Relaxed crystal structures

Ta2Ge (Pnma), relaxed in LDA:
{"group": "Pnma", "cell": {"a": 6.732, "b": 3.467, "c": 8.352}, "sites": [["Ta", "4c", 0.0452, 0.25, 0.1691], ["Ta", "4c", 0.1387, 0.25, 0.5633], ["Ge", "4c", 0.2485, 0.25, 0.8586]]}

Ta (Pm-3m), no spin, relaxed in r2SCAN:
{"group": "Pm-3m", "cell": {"a": 9.886}, "sites": [["Ta", "6e", 0.3421, 0, 0], ["Ta", "12i", 0, 0.3311, 0.3311], ["Ta", "8g", 0.3319, 0.3319, 0.3319], ["Ta", "8g", 0.1564, 0.1564, 0.1564], ["Ta", "12j", 0.5, 0.1689, 0.1689], ["Ta", "6f", 0.1655, 0.5, 0.5], ["Ta", "1b", 0.5, 0.5, 0.5]]}
